Relaxed structures: P63mc CdSe(10-10) on P2/c ScTaO4(11-1)

3 cells of CdSe(10-10) on 2 of ScTaO4(11-1), with [0001] along [101]; the film is strained by +3.6% and −2.3% in the plane and −0.9% along its normal. The learned potential PET-MAD placed the film on the substrate, for up to three pairs of terminations. DFT then relaxed up to 6 Å on each side of the interface, with the rest of the substrate held and the rest of the film rigid, and the same atoms of each slab alone.

The interface (36 Cd, 96 O, 24 Sc, 36 Se and 24 Ta atoms), relaxed in r2SCAN+rVV10:
216
Lattice="6.9225 0 0 -0.4368 13.3815 0 0 0 53.76" pbc="T T F"
O 1.936 0.581 7.422
O 5.179 7.272 7.422
O 4.619 0.697 7.534
O 0.94 7.388 7.534
O 0.044 2.716 7.66
O 3.287 9.407 7.66
O 3 3.195 8.207
O 6.243 9.886 8.207
Sc 5.053 2.592 8.267
O 5.248 4.783 8.3
Sc 1.373 9.283 8.267
O 1.569 11.474 8.3
Ta 6.659 6.241 8.387
Ta 2.979 12.932 8.387
Ta 1.483 2.024 8.535
Ta 4.726 8.715 8.535
Sc 3.284 5.258 8.764
Sc 6.527 11.949 8.764
O 1.188 5.183 9.144
O 4.431 11.873 9.144
O 0.154 0.531 9.437
O 3.397 7.222 9.437
O 2.951 0.703 9.766
O 6.193 7.393 9.766
O 5.247 2.498 10.299
O 1.568 9.188 10.299
O 1.092 2.63 10.463
O 4.335 9.32 10.463
O 3.421 4.621 10.695
O -0.259 11.312 10.695
Ta 6.701 1.195 11.23
Sc 1.351 4.528 11.193
Ta 3.021 7.886 11.23
Sc 4.593 11.219 11.193
O 6.254 5.051 11.371
O 2.574 11.742 11.371
O 1.575 6.685 11.547
O 4.818 13.375 11.547
Ta 4.854 3.837 11.7
Ta 1.175 10.527 11.7
Sc 3.242 0.51 11.762
Sc 6.485 7.201 11.762
O 1.181 0.402 12.215
O 4.424 7.092 12.215
O 3.424 2.443 12.445
O -0.255 9.134 12.445
O 6.209 2.551 12.633
O 2.53 9.242 12.633
O 1.587 4.384 13.308
O 4.83 11.075 13.308
O 4.369 4.505 13.502
O 0.69 11.196 13.502
O 6.633 6.528 13.742
O 2.953 13.218 13.742
Ta 2.978 3.083 14.255
Sc 4.6 6.429 14.255
Ta 6.221 9.773 14.255
Sc 0.92 13.12 14.255
O 6.246 0.243 14.392
O 2.566 6.934 14.392
O 1.55 1.879 14.555
O 4.793 8.569 14.555
Sc 6.439 2.383 14.692
Ta 1.138 5.73 14.692
Sc 2.76 9.074 14.692
Ta 4.381 12.42 14.692
O 4.406 2.285 15.205
O 0.727 8.975 15.205
O 6.67 4.307 15.445
O 2.99 10.998 15.445
O 2.529 4.428 15.639
O 5.772 11.119 15.639
O 4.83 6.261 16.314
O 1.15 12.951 16.314
O 0.69 6.382 16.508
O 3.932 13.073 16.508
O 6.633 1.714 16.747
O 2.953 8.404 16.747
Sc 4.6 1.615 17.261
Ta 6.221 4.959 17.261
Sc 0.92 8.306 17.261
Ta 2.541 11.65 17.261
O 2.566 2.119 17.397
O 5.809 8.81 17.397
O 4.793 3.755 17.561
O 1.113 10.446 17.561
Ta 1.138 0.915 17.697
Sc 2.76 4.26 17.698
Ta 4.381 7.606 17.697
Sc 6.003 10.951 17.698
O 0.727 4.161 18.211
O 3.969 10.852 18.211
O 2.99 6.184 18.451
O 6.233 12.874 18.451
O 5.772 6.305 18.645
O 2.093 12.995 18.645
O 4.846 1.452 19.319
O 1.162 8.142 19.316
O 0.693 1.558 19.521
O 3.932 8.252 19.505
O 2.964 3.59 19.747
O 6.181 10.283 19.73
Sc 0.918 3.488 20.24
Ta 2.519 6.852 20.25
Sc 4.122 10.187 20.167
Ta 6.19 0.164 20.274
O 5.811 3.986 20.428
O 2.107 10.68 20.397
O 1.117 5.642 20.552
O 4.337 12.33 20.585
Ta 4.37 2.785 20.727
Sc 6.023 6.141 20.726
Ta 0.658 9.488 20.709
Sc 2.308 12.83 20.744
O 3.954 6.045 21.235
O 0.249 12.698 21.236
O 2.997 1.361 21.45
O 6.252 8.047 21.439
O 5.756 1.453 21.7
O 2.095 8.168 21.669
O 4.376 9.974 22.161
O 1.2 3.415 22.252
O 3.928 3.45 22.521
O 0.238 10.154 22.5
O 6.214 5.53 22.783
O 2.458 12.136 22.81
Sc 4.122 5.415 23.164
Sc 0.398 12.101 23.199
Ta 2.531 2.036 23.311
Ta 5.86 8.643 23.347
O 1.073 0.811 23.52
Ta 3.936 11.111 23.554
Ta 0.608 4.493 23.738
O 2.201 5.869 23.725
O 4.369 7.459 23.691
Sc 2.311 8.006 23.687
O 5.319 12.525 23.657
Sc 5.919 1.313 23.834
O 0.375 7.957 24.228
O 3.893 1.253 24.344
O 6.245 3.26 24.29
O 2.72 9.941 24.46
O 5.299 10.005 24.507
O 2.064 3.337 24.616
Se 0.084 5.559 26.324
Se 0.261 1.048 26.484
Cd 2.877 1.18 26.5
Se 0.222 10.231 26.67
Cd 2.594 5.435 26.82
Cd 2.748 9.997 26.78
Se 3.742 7.696 27.53
Cd 6.423 7.92 27.53
Se 3.591 12.371 27.518
Se 3.842 3.338 27.642
Cd 6.52 3.303 27.605
Cd 6.226 12.294 27.88
Se 0.382 3.373 30.137
Se 0.243 7.81 30.104
Cd 2.898 7.808 30.096
Cd 2.817 12.274 30.059
Cd 3.025 3.34 30.174
Se 0.188 12.305 30.322
Se 3.93 1.141 31.309
Cd 6.582 1.113 31.319
Se 3.784 5.602 31.309
Cd 6.436 5.574 31.319
Cd 6.29 10.034 31.319
Se 3.639 10.062 31.309
Se 0.47 1.137 33.837
Cd 3.12 1.118 33.828
Se 0.324 5.598 33.837
Cd 2.975 5.579 33.828
Cd 2.829 10.039 33.828
Se 0.179 10.058 33.837
Cd 6.509 3.343 35.033
Se 3.857 3.372 35.023
Se 3.712 7.832 35.023
Cd 6.363 7.804 35.033
Se 3.566 12.293 35.023
Cd 6.218 12.264 35.033
Cd 3.048 3.348 37.542
Cd 2.902 7.809 37.542
Cd 2.756 12.269 37.542
Se 0.397 3.367 37.551
Se 0.251 7.828 37.551
Se 0.106 12.288 37.551
Se 3.93 1.141 38.738
Cd 6.582 1.113 38.747
Se 3.784 5.602 38.738
Cd 6.436 5.574 38.747
Cd 6.29 10.034 38.747
Se 3.639 10.062 38.738
Se 0.47 1.137 41.266
Cd 3.12 1.118 41.257
Se 0.324 5.598 41.266
Cd 2.975 5.579 41.257
Cd 2.829 10.039 41.257
Se 0.179 10.058 41.266
Cd 6.473 3.341 42.408
Cd 6.327 7.802 42.408
Cd 6.181 12.262 42.408
Se 3.823 3.371 42.468
Se 3.678 7.832 42.468
Se 3.532 12.292 42.468
Se 0.344 3.37 44.945
Se 0.198 7.831 44.945
Se 0.053 12.291 44.945
Cd 3.058 3.319 45.039
Cd 2.912 7.779 45.039
Cd 2.766 12.24 45.039
Cd 6.097 1.101 45.533
Cd 5.951 5.562 45.533
Cd 5.806 10.022 45.533
Se 3.7 1.109 46.333
Se 3.554 5.569 46.333
Se 3.409 10.03 46.333

The strained slab of P63mc CdSe(10-10) alone (36 Cd and 36 Se atoms), relaxed in r2SCAN+rVV10:
72
Lattice="6.9225 0 0 -0.4368 13.3815 0 0 0 33.6" pbc="T T F"
Se 0.26 1.13 6.757
Se 0.115 5.591 6.757
Se -0.031 10.051 6.756
Cd 2.655 1.124 7.556
Cd 2.51 5.585 7.556
Cd 2.364 10.045 7.556
Cd 6.535 3.339 8.046
Cd 6.389 7.8 8.046
Cd 6.244 12.26 8.047
Se 3.82 3.392 8.142
Se 3.674 7.853 8.142
Se 3.529 12.313 8.141
Se 0.375 3.387 10.621
Se 0.23 7.847 10.621
Se 0.084 12.307 10.622
Cd 3.024 3.365 10.679
Cd 2.879 7.825 10.679
Cd 2.734 12.286 10.678
Cd 6.596 1.132 11.831
Se 3.944 1.161 11.821
Se 3.798 5.621 11.821
Cd 6.45 5.593 11.831
Se 3.653 10.082 11.821
Cd 6.305 10.053 11.831
Cd 3.135 1.137 14.34
Se 0.484 1.156 14.349
Se 0.338 5.617 14.349
Cd 2.989 5.598 14.34
Se 0.193 10.077 14.349
Cd 2.843 10.058 14.34
Se 3.871 3.391 15.535
Cd 6.523 3.362 15.545
Cd 6.377 7.823 15.545
Se 3.726 7.851 15.535
Se 3.58 12.312 15.535
Cd 6.232 12.283 15.545
Se 0.411 3.386 18.063
Cd 3.062 3.368 18.054
Se 0.266 7.847 18.063
Cd 2.916 7.828 18.054
Se 0.12 12.307 18.063
Cd 2.771 12.289 18.054
Se 3.944 1.161 19.249
Se 3.798 5.621 19.249
Se 3.653 10.082 19.249
Cd 6.596 1.132 19.259
Cd 6.45 5.593 19.259
Cd 6.305 10.053 19.259
Cd 3.135 1.137 21.768
Se 0.484 1.156 21.777
Se 0.338 5.617 21.777
Cd 2.989 5.598 21.768
Se 0.193 10.077 21.777
Cd 2.843 10.058 21.768
Cd 6.487 3.36 22.919
Cd 6.341 7.821 22.919
Cd 6.196 12.281 22.919
Se 3.838 3.39 22.979
Se 3.692 7.851 22.979
Se 3.546 12.311 22.979
Se 0.358 3.389 25.456
Se 0.212 7.85 25.456
Se 0.067 12.31 25.456
Cd 3.072 3.338 25.55
Cd 2.926 7.799 25.55
Cd 2.781 12.259 25.55
Cd 6.111 1.121 26.044
Cd 5.965 5.581 26.044
Cd 5.82 10.042 26.044
Se 3.714 1.128 26.844
Se 3.568 5.589 26.844
Se 3.423 10.049 26.844
